Relaxed surfaces of Mo3Se4 (R-3)

Miller indices refer to the conventional cell with roughly a = 9.5 Å, c = 11.2 Å. A slab's termination, or an adsorbate's site, needn't be the most stable one. Unless it was free, the lattice is the bulk crystal's, which may come from another functional.

A (11-23) slab (24 Mo and 32 Se atoms), relaxed in r2SCAN:
56
Lattice="6.7808 0 0 0.2141 15.3511 0 0 0 28.5585" pbc="T T F"
Se 1.72 14.786 7.327
Se 4.856 0.48 7.988
Mo 3.82 13.596 8.041
Se 2.73 11.343 8.208
Se 6.001 12.46 8.78
Mo 2.711 0.284 9.369
Mo 1.636 13.36 9.479
Se 1.497 8.601 10.216
Mo 5.195 14.473 10.178
Mo 3.867 12.119 10.352
Se 0.628 0.119 10.825
Se 4.888 9.687 10.865
Mo 3.607 7.476 10.991
Se 2.493 5.201 11.2
Se 3.973 1.221 11.35
Se 5.769 6.322 11.689
Se 1.68 12.018 11.658
Mo 2.966 14.262 11.656
Mo 2.67 9.569 12.259
Se 5.181 13.111 12.3
Mo 1.411 7.25 12.373
Mo 4.965 8.388 13.095
Se 1.17 2.555 13.312
Mo 3.7 6.034 13.278
Se 0.612 9.242 13.834
Mo 3.337 1.404 13.941
Se 4.667 3.652 14.002
Se 3.939 10.449 14.291
Se 2.414 14.464 14.268
Se 1.471 5.909 14.557
Mo 2.802 8.158 14.618
Se 5.527 0.32 14.725
Se 4.968 7.007 15.246
Mo 2.438 3.528 15.281
Mo 1.174 1.173 15.464
Mo 4.728 2.312 16.185
Se 1.171 11.801 16.258
Mo 3.682 15.344 16.299
Se 0.369 3.24 16.87
Mo 3.387 10.651 16.902
Se 4.673 12.895 16.9
Se 2.165 8.34 17.208
Se 3.646 4.361 17.358
Mo 2.532 2.085 17.567
Se 5.511 9.443 17.734
Se 1.464 15.226 17.693
Mo 2.485 12.794 18.207
Se 4.642 0.961 18.343
Mo 1.158 10.44 18.381
Mo 4.716 11.553 19.079
Mo 3.427 9.278 19.189
Se 0.351 12.453 19.779
Se 3.623 13.569 20.351
Mo 2.532 11.317 20.518
Se 1.283 9.082 20.57
Se 4.632 10.127 21.231

A (11-20) slab (18 Mo and 24 Se atoms), relaxed in r2SCAN:
42
Lattice="6.7808 0 0 -0.4281 9.4272 0 0 0 30.2877" pbc="T T F"
Se 4.066 0.669 7.334
Se 0.799 0.438 8.513
Mo 2.507 8.386 8.8
Se 4.63 7.108 9.029
Mo 2.942 1.547 9.422
Mo 5.181 0.147 9.697
Se 5.037 2.654 10.192
Se 1.177 6.817 10.225
Mo 1.187 9.258 10.962
Mo 3.36 7.773 11.214
Se 1.644 2.358 11.463
Mo 3.893 1.024 11.821
Se 5.526 8.87 12.033
Se 3.929 5.358 12.163
Se 2.193 8.797 13.294
Se 0.609 5.281 13.418
Mo 2.647 3.682 13.618
Se 4.888 2.409 13.873
Mo 2.779 6.358 14.262
Mo 4.963 4.881 14.503
Se 1.402 2.09 15.131
Se 4.951 7.337 15.156
Mo 1.39 4.546 15.785
Mo 3.574 3.069 16.026
Se 1.465 7.018 16.415
Mo 3.706 5.745 16.67
Se 5.744 4.146 16.87
Se 4.16 0.63 16.994
Se 2.423 4.069 18.124
Se 0.826 0.558 18.254
Mo 2.46 8.403 18.467
Se 4.708 7.069 18.825
Mo 2.992 1.654 19.074
Mo 5.166 0.169 19.326
Se 5.176 2.61 20.063
Se 1.315 6.773 20.095
Mo 1.172 9.28 20.591
Mo 3.411 7.881 20.866
Se 1.723 2.319 21.259
Mo 3.846 1.041 21.488
Se 5.553 8.989 21.775
Se 2.287 8.758 22.954

A (01-12) slab (18 Mo and 24 Se atoms), relaxed in r2SCAN:
42
Lattice="6.7808 0 0 0 9.7397 0 0 0 29.268" pbc="T T F"
Se 1.537 0.059 7.268
Se 4.885 1.239 7.58
Mo 3.627 8.879 8.319
Mo 2.74 1.489 8.962
Se 2.557 6.781 9.189
Se 5.808 8.021 9.378
Mo 1.444 9.102 9.753
Mo 5.006 0.635 10.081
Se 0.654 1.786 10.389
Se 4 2.994 10.558
Mo 3.673 8.189 10.986
Mo 2.773 0.889 11.557
Se 1.198 4.88 12.003
Se 1.469 8.502 12.234
Se 4.683 6.136 12.336
Se 4.993 0.011 12.521
Mo 3.369 3.999 12.984
Mo 2.435 6.396 13.618
Se 2.226 1.887 13.97
Se 5.534 3.159 14.055
Mo 1.178 4.221 14.453
Mo 4.746 5.519 14.815
Se 0.39 6.58 15.213
Se 3.698 7.853 15.298
Mo 3.49 3.344 15.65
Mo 2.555 5.741 16.284
Se 0.931 9.729 16.747
Se 1.242 3.603 16.932
Se 4.456 1.238 17.034
Se 4.726 4.859 17.265
Mo 3.151 8.85 17.711
Mo 2.252 1.551 18.282
Se 1.925 6.745 18.71
Se 5.27 7.953 18.879
Mo 0.918 9.105 19.187
Mo 4.48 0.638 19.515
Se 0.117 1.719 19.89
Se 3.367 2.958 20.079
Mo 3.185 8.25 20.306
Mo 2.297 0.86 20.949
Se 1.04 8.501 21.688
Se 4.387 9.681 22

A (4-2-23) slab (36 Mo and 48 Se atoms), relaxed in r2SCAN:
84
Lattice="9.4369 0 0 -4.4108 16.1035 0 0 0 30.8672" pbc="T T F"
Se 0.463 11.319 7.322
Se -2.605 12.6 8.557
Mo -0.186 13.097 9.043
Mo -1.148 10.663 9.26
Se 2.315 13.535 9.358
Se -4.18 15.768 9.359
Mo 1.438 11.126 9.671
Se 0.492 8.807 9.807
Se 6.506 0.965 10.603
Se -0.739 14.882 10.762
Mo 8.934 1.414 11.049
Mo -1.806 12.495 11.019
Se -2.543 9.985 11.214
Mo 3.566 15.086 11.21
Se 1.964 1.933 11.424
Se 4.96 4.136 11.392
Mo 0.828 12.97 11.495
Mo -3.209 15.536 11.7
Mo -0.102 10.498 11.764
Se 5.194 13.196 11.843
Se 2.424 10.993 11.953
Se 1.782 5.434 12.653
Se 8.356 3.196 12.787
Mo 7.325 0.798 13.019
Mo 4.215 5.867 13.088
Mo 3.26 3.435 13.236
Se 2.187 14.398 13.28
Se 0.221 8.463 13.442
Se -0.848 12.351 13.371
Mo 0.502 1.291 13.512
Se 6.683 6.367 13.481
Mo 5.917 3.864 13.734
Mo 4.649 14.908 13.764
Se 4.877 1.53 13.854
Se -2.321 15.459 14.061
Se 6.434 9.764 14.772
Se 3.629 7.633 14.853
Mo 2.605 5.223 15.056
Mo -0.537 10.315 15.075
Se 1.87 2.73 15.307
Mo -1.42 7.827 15.315
Se 8.276 0.656 15.384
Se 4.957 12.886 15.484
Mo 5.215 5.715 15.552
Se 1.925 10.812 15.56
Mo 4.332 3.227 15.792
Mo 1.191 8.319 15.811
Se 0.167 5.909 16.014
Se 6.799 3.779 16.096
Se 1.706 14.186 16.806
Se -1.082 12.012 17.013
Mo -2.122 9.678 17.134
Mo 4.173 14.737 17.103
Se 3.574 5.08 17.425
Se 6.549 7.176 17.386
Mo 3.294 12.251 17.355
Se 4.644 1.191 17.496
Mo 0.536 10.107 17.631
Se -2.802 15.248 17.587
Mo -0.42 7.675 17.779
Mo 5.908 12.744 17.849
Se 4.876 10.346 18.08
Se 2.014 8.108 18.214
Se 1.371 2.549 18.914
Se 8.038 0.346 19.024
Mo 3.898 3.045 19.103
Mo 2.594 14.11 19.167
Mo 2.968 0.572 19.372
Se 1.831 11.609 19.443
Se -1.164 9.406 19.475
Se 6.338 3.557 19.653
Mo 5.256 14.56 19.657
Mo 5.601 1.047 19.849
Mo 4.298 12.128 19.819
Se 0.124 14.763 20.106
Se -2.711 12.577 20.264
Se 3.304 4.735 21.06
Mo 2.358 2.416 21.197
Se 1.48 0.007 21.509
Se 3.565 13.878 21.508
Mo 4.944 2.879 21.607
Mo 3.982 0.445 21.824
Se 6.401 0.942 22.31
Se 3.332 2.223 23.545

A (5-3-22) slab (36 Mo and 48 Se atoms), relaxed in r2SCAN:
84
Lattice="11.8676 0 0 -4.3636 14.3195 0 0 0 30.0165" pbc="T T F"
Se 5.641 5.971 7.342
Se 1.461 11.077 9.164
Se 4.678 3.206 9.347
Se 8.546 6.454 9.291
Mo 6.666 4.757 9.402
Mo 4.208 5.679 9.441
Mo 6.215 7.376 9.392
Se 3.77 8.199 9.355
Se 1.714 1.854 10.972
Se 4.419 11.488 11.102
Se 0.47 8.264 11.206
Mo 2.539 9.761 11.202
Mo 2.115 12.427 11.191
Se -0.356 13.269 11.175
Mo 0.071 10.732 11.254
Se 7.713 3.76 11.438
Se 6.711 8.784 11.384
Mo 5.187 4.463 11.55
Se 2.764 5.483 11.519
Mo 7.244 6.267 11.59
Mo 4.735 7.142 11.597
Se 9.538 6.899 12.786
Se 4.697 2.234 12.922
Mo 2.765 0.54 12.971
Mo 0.317 1.472 13.044
Mo 2.356 3.248 13.003
Se -0.174 3.972 13.039
Se -3.63 13.319 13.014
Se 2.576 13.842 13.198
Se 3.582 8.814 13.333
Mo 1.054 9.521 13.367
Se -1.361 10.539 13.359
Mo 3.122 11.334 13.379
Mo 0.621 12.193 13.396
Se 5.724 5.854 13.614
Se 5.416 11.957 14.586
Mo -1.343 5.644 14.804
Mo 8.015 6.487 14.829
Se 8.575 4.002 14.911
Se 0.625 7.317 14.854
Mo -1.806 8.305 14.863
Se 7.556 9.009 14.895
Se 2.803 4.57 15.105
Se -0.541 13.882 15.122
Mo 1.317 0.266 15.153
Se 10.754 1.254 15.163
Mo 3.363 2.084 15.188
Mo 0.853 2.928 15.213
Se 1.599 10.934 15.43
Se 5.655 2.718 16.403
Mo 6.394 10.698 16.621
Mo 3.893 11.557 16.637
Mo 5.961 13.37 16.65
Se -3.492 12.352 16.658
Se 3.433 14.077 16.683
Se 4.439 9.049 16.819
Se -0.315 4.599 16.978
Mo 9.022 5.324 17.013
Mo -0.806 7.1 16.973
Mo 8.613 8.032 17.045
Se -1.223 9.572 17.002
Se 6.682 6.338 17.094
Se 1.841 1.672 17.23
Mo 6.643 1.43 18.42
Mo 4.134 2.305 18.426
Se 8.614 3.088 18.497
Mo 6.191 4.108 18.467
Se 3.666 4.811 18.578
Se 0.304 14.107 18.632
Se 10.909 0.307 18.81
Se 7.371 9.622 18.841
Mo 4.9 10.464 18.826
Mo 6.944 12.159 18.762
Mo 4.476 13.13 18.814
Se 2.595 11.403 18.914
Se 9.664 6.717 19.044
Mo 5.163 1.195 20.625
Mo 7.17 2.893 20.575
Mo 4.712 3.815 20.614
Se 7.609 0.373 20.661
Se 2.832 2.117 20.726
Se 6.701 5.366 20.67
Se 5.554 11.814 20.853
Se 5.737 2.601 22.674
